Relaxed structures from a DFT study of C (Fd-3m); in tension along [100]

They can include metastable forms, forms that only their symmetry keeps from distorting, and reference structures, such as a clean host or a free molecule. Many lattices were held, and may come from another functional.

The crystal (C), relaxed in r2SCAN with its tensile strain held at 1% and its other strains free:
{"group": "I4_1/amd", "origin": 2, "cell": {"a": 2.514, "c": 3.594}, "sites": [["C", "4b", 0, 0.25, 0.375]]}

The crystal (C), relaxed in r2SCAN with its tensile strain held at 2.5% and its other strains free:
{"group": "I4_1/amd", "origin": 2, "cell": {"a": 2.511, "c": 3.647}, "sites": [["C", "4b", 0, 0.25, 0.375]]}

The crystal (C), relaxed in r2SCAN with its tensile strain held at 5% and its other strains free:
{"group": "I4_1/amd", "origin": 2, "cell": {"a": 2.508, "c": 3.736}, "sites": [["C", "4b", 0, 0.25, 0.375]]}

The crystal (C), relaxed in r2SCAN with its tensile strain held at 7.5% and its other strains free:
{"group": "I4_1/amd", "origin": 2, "cell": {"a": 2.506, "c": 3.825}, "sites": [["C", "4b", 0, 0.25, 0.375]]}

The crystal (C), relaxed in r2SCAN with its tensile strain held at 10% and its other strains free:
{"group": "I4_1/amd", "origin": 2, "cell": {"a": 2.506, "c": 3.914}, "sites": [["C", "4b", 0, 0.25, 0.375]]}

The crystal (C), relaxed in r2SCAN with its tensile strain held at 12.5% and its other strains free:
{"group": "I4_1/amd", "origin": 2, "cell": {"a": 2.506, "c": 4.003}, "sites": [["C", "4b", 0, 0.25, 0.375]]}

The crystal (C), relaxed in r2SCAN with its tensile strain held at 15% and its other strains free:
{"group": "I4_1/amd", "origin": 2, "cell": {"a": 2.508, "c": 4.092}, "sites": [["C", "4b", 0, 0.25, 0.375]]}

The crystal (C), relaxed in r2SCAN with its tensile strain held at 17.5% and its other strains free:
{"group": "I4_1/amd", "origin": 2, "cell": {"a": 2.512, "c": 4.181}, "sites": [["C", "4b", 0, 0.25, 0.375]]}

The crystal (C), relaxed in r2SCAN with its tensile strain held at 20% and its other strains free:
{"group": "I4_1/amd", "origin": 2, "cell": {"a": 2.519, "c": 4.27}, "sites": [["C", "4b", 0, 0.25, 0.375]]}

The crystal (C), relaxed in r2SCAN with its tensile strain held at 22.5% and its other strains free:
{"group": "I4_1/amd", "origin": 2, "cell": {"a": 2.526, "c": 4.359}, "sites": [["C", "4b", 0, 0.25, 0.375]]}

The crystal (C), relaxed in r2SCAN with its tensile strain held at 25% and its other strains free:
{"group": "I4_1/amd", "origin": 2, "cell": {"a": 2.534, "c": 4.448}, "sites": [["C", "4b", 0, 0.25, 0.375]]}

The crystal (C), relaxed in r2SCAN with its tensile strain held at 27.5% and its other strains free:
{"group": "I4_1/amd", "origin": 2, "cell": {"a": 2.543, "c": 4.537}, "sites": [["C", "4b", 0, 0.25, 0.375]]}

The crystal (C), relaxed in r2SCAN with its tensile strain held at 30% and its other strains free:
{"group": "I4_1/amd", "origin": 2, "cell": {"a": 2.553, "c": 4.626}, "sites": [["C", "4b", 0, 0.25, 0.375]]}

The crystal (C), relaxed in r2SCAN with its tensile strain held at 32.5% and its other strains free:
{"group": "I4_1/amd", "origin": 2, "cell": {"a": 2.564, "c": 4.715}, "sites": [["C", "4b", 0, 0.25, 0.375]]}

The crystal (C), relaxed in r2SCAN with its tensile strain held at 35% and its other strains free:
{"group": "I4_1/amd", "origin": 2, "cell": {"a": 2.577, "c": 4.804}, "sites": [["C", "4b", 0, 0.25, 0.375]]}

The crystal (C), relaxed in r2SCAN with its tensile strain held at 40% and its other strains free:
{"group": "I4_1/amd", "origin": 2, "cell": {"a": 2.604, "c": 4.982}, "sites": [["C", "4b", 0, 0.25, 0.375]]}

The crystal (C), relaxed in r2SCAN with its tensile strain held at 42.5% and its other strains free:
{"group": "I4_1/amd", "origin": 2, "cell": {"a": 2.615, "c": 5.071}, "sites": [["C", "4b", 0, 0.25, 0.375]]}

The crystal (C), relaxed in r2SCAN with its tensile strain held at 37.5% and its other strains free:
{"group": "I4_1/amd", "origin": 2, "cell": {"a": 2.59, "c": 4.893}, "sites": [["C", "4b", 0, 0.25, 0.375]]}

The crystal (C), relaxed in PBEsol with its tensile strain held at 1% and its other strains free:
{"group": "I4_1/amd", "origin": 2, "cell": {"a": 2.511, "c": 3.59}, "sites": [["C", "4b", 0, 0.25, 0.375]]}

The crystal (C), relaxed in PBEsol with its tensile strain held at 2.5% and its other strains free:
{"group": "I4_1/amd", "origin": 2, "cell": {"a": 2.507, "c": 3.643}, "sites": [["C", "4b", 0, 0.25, 0.375]]}

The crystal (C), relaxed in PBEsol with its tensile strain held at 5% and its other strains free:
{"group": "I4_1/amd", "origin": 2, "cell": {"a": 2.502, "c": 3.732}, "sites": [["C", "4b", 0, 0.25, 0.375]]}

The crystal (C), relaxed in PBEsol with its tensile strain held at 7.5% and its other strains free:
{"group": "I4_1/amd", "origin": 2, "cell": {"a": 2.499, "c": 3.821}, "sites": [["C", "4b", 0, 0.25, 0.375]]}

The crystal (C), relaxed in PBEsol with its tensile strain held at 10% and its other strains free:
{"group": "I4_1/amd", "origin": 2, "cell": {"a": 2.498, "c": 3.91}, "sites": [["C", "4b", 0, 0.25, 0.375]]}

The crystal (C), relaxed in PBEsol with its tensile strain held at 12.5% and its other strains free:
{"group": "I4_1/amd", "origin": 2, "cell": {"a": 2.496, "c": 3.999}, "sites": [["C", "4b", 0, 0.25, 0.375]]}

The crystal (C), relaxed in PBEsol with its tensile strain held at 15% and its other strains free:
{"group": "I4_1/amd", "origin": 2, "cell": {"a": 2.498, "c": 4.088}, "sites": [["C", "4b", 0, 0.25, 0.375]]}

The crystal (C), relaxed in PBEsol with its tensile strain held at 17.5% and its other strains free:
{"group": "I4_1/amd", "origin": 2, "cell": {"a": 2.501, "c": 4.176}, "sites": [["C", "4b", 0, 0.25, 0.375]]}

The crystal (C), relaxed in PBEsol with its tensile strain held at 20% and its other strains free:
{"group": "I4_1/amd", "origin": 2, "cell": {"a": 2.506, "c": 4.265}, "sites": [["C", "4b", 0, 0.25, 0.375]]}

The crystal (C), relaxed in PBEsol with its tensile strain held at 22.5% and its other strains free:
{"group": "I4_1/amd", "origin": 2, "cell": {"a": 2.512, "c": 4.354}, "sites": [["C", "4b", 0, 0.25, 0.375]]}

The crystal (C), relaxed in PBEsol with its tensile strain held at 25% and its other strains free:
{"group": "I4_1/amd", "origin": 2, "cell": {"a": 2.518, "c": 4.443}, "sites": [["C", "4b", 0, 0.25, 0.375]]}

The crystal (C), relaxed in PBEsol with its tensile strain held at 27.5% and its other strains free:
{"group": "I4_1/amd", "origin": 2, "cell": {"a": 2.526, "c": 4.532}, "sites": [["C", "4b", 0, 0.25, 0.375]]}

The crystal (C), relaxed in PBEsol with its tensile strain held at 30% and its other strains free:
{"group": "I4_1/amd", "origin": 2, "cell": {"a": 2.534, "c": 4.621}, "sites": [["C", "4b", 0, 0.25, 0.375]]}

The crystal (C), relaxed in PBEsol with its tensile strain held at 32.5% and its other strains free:
{"group": "I4_1/amd", "origin": 2, "cell": {"a": 2.544, "c": 4.71}, "sites": [["C", "4b", 0, 0.25, 0.375]]}

The crystal (C), relaxed in PBEsol with its tensile strain held at 35% and its other strains free:
{"group": "I4_1/amd", "origin": 2, "cell": {"a": 2.555, "c": 4.798}, "sites": [["C", "4b", 0, 0.25, 0.375]]}

The crystal (C), relaxed in PBEsol with its tensile strain held at 40% and its other strains free:
{"group": "I4_1/amd", "origin": 2, "cell": {"a": 2.578, "c": 4.976}, "sites": [["C", "4b", 0, 0.25, 0.375]]}

The crystal (C), relaxed in PBEsol with its tensile strain held at 42.5% and its other strains free:
{"group": "I4_1/amd", "origin": 2, "cell": {"a": 2.585, "c": 5.065}, "sites": [["C", "4b", 0, 0.25, 0.375]]}

The crystal (C), relaxed in PBEsol with its tensile strain held at 37.5% and its other strains free:
{"group": "I4_1/amd", "origin": 2, "cell": {"a": 2.566, "c": 4.887}, "sites": [["C", "4b", 0, 0.25, 0.375]]}

The crystal (C), relaxed in RPBE with its tensile strain held at 1% and its other strains free:
{"group": "I4_1/amd", "origin": 2, "cell": {"a": 2.535, "c": 3.624}, "sites": [["C", "4b", 0, 0.25, 0.375]]}

The crystal (C), relaxed in RPBE with its tensile strain held at 2.5% and its other strains free:
{"group": "I4_1/amd", "origin": 2, "cell": {"a": 2.532, "c": 3.678}, "sites": [["C", "4b", 0, 0.25, 0.375]]}

The crystal (C), relaxed in RPBE with its tensile strain held at 5% and its other strains free:
{"group": "I4_1/amd", "origin": 2, "cell": {"a": 2.528, "c": 3.768}, "sites": [["C", "4b", 0, 0.25, 0.375]]}

The crystal (C), relaxed in RPBE with its tensile strain held at 7.5% and its other strains free:
{"group": "I4_1/amd", "origin": 2, "cell": {"a": 2.526, "c": 3.857}, "sites": [["C", "4b", 0, 0.25, 0.375]]}

The crystal (C), relaxed in RPBE with its tensile strain held at 10% and its other strains free:
{"group": "I4_1/amd", "origin": 2, "cell": {"a": 2.526, "c": 3.947}, "sites": [["C", "4b", 0, 0.25, 0.375]]}

The crystal (C), relaxed in RPBE with its tensile strain held at 12.5% and its other strains free:
{"group": "I4_1/amd", "origin": 2, "cell": {"a": 2.526, "c": 4.037}, "sites": [["C", "4b", 0, 0.25, 0.375]]}

The crystal (C), relaxed in RPBE with its tensile strain held at 15% and its other strains free:
{"group": "I4_1/amd", "origin": 2, "cell": {"a": 2.528, "c": 4.126}, "sites": [["C", "4b", 0, 0.25, 0.375]]}

The crystal (C), relaxed in RPBE with its tensile strain held at 17.5% and its other strains free:
{"group": "I4_1/amd", "origin": 2, "cell": {"a": 2.532, "c": 4.216}, "sites": [["C", "4b", 0, 0.25, 0.375]]}

The crystal (C), relaxed in RPBE with its tensile strain held at 20% and its other strains free:
{"group": "I4_1/amd", "origin": 2, "cell": {"a": 2.539, "c": 4.306}, "sites": [["C", "4b", 0, 0.25, 0.375]]}

The crystal (C), relaxed in RPBE with its tensile strain held at 22.5% and its other strains free:
{"group": "I4_1/amd", "origin": 2, "cell": {"a": 2.546, "c": 4.395}, "sites": [["C", "4b", 0, 0.25, 0.375]]}

The crystal (C), relaxed in RPBE with its tensile strain held at 25% and its other strains free:
{"group": "I4_1/amd", "origin": 2, "cell": {"a": 2.554, "c": 4.485}, "sites": [["C", "4b", 0, 0.25, 0.375]]}

The crystal (C), relaxed in RPBE with its tensile strain held at 27.5% and its other strains free:
{"group": "I4_1/amd", "origin": 2, "cell": {"a": 2.563, "c": 4.575}, "sites": [["C", "4b", 0, 0.25, 0.375]]}

The crystal (C), relaxed in RPBE with its tensile strain held at 30% and its other strains free:
{"group": "I4_1/amd", "origin": 2, "cell": {"a": 2.573, "c": 4.665}, "sites": [["C", "4b", 0, 0.25, 0.375]]}

The crystal (C), relaxed in RPBE with its tensile strain held at 32.5% and its other strains free:
{"group": "I4_1/amd", "origin": 2, "cell": {"a": 2.585, "c": 4.754}, "sites": [["C", "4b", 0, 0.25, 0.375]]}

The crystal (C), relaxed in RPBE with its tensile strain held at 35% and its other strains free:
{"group": "I4_1/amd", "origin": 2, "cell": {"a": 2.598, "c": 4.844}, "sites": [["C", "4b", 0, 0.25, 0.375]]}

The crystal (C), relaxed in RPBE with its tensile strain held at 40% and its other strains free:
{"group": "I4_1/amd", "origin": 2, "cell": {"a": 2.626, "c": 5.023}, "sites": [["C", "4b", 0, 0.25, 0.375]]}

The crystal (C), relaxed in RPBE with its tensile strain held at 42.5% and its other strains free:
{"group": "I4_1/amd", "origin": 2, "cell": {"a": 2.637, "c": 5.113}, "sites": [["C", "4b", 0, 0.25, 0.375]]}

The crystal (C), relaxed in RPBE with its tensile strain held at 37.5% and its other strains free:
{"group": "I4_1/amd", "origin": 2, "cell": {"a": 2.611, "c": 4.934}, "sites": [["C", "4b", 0, 0.25, 0.375]]}
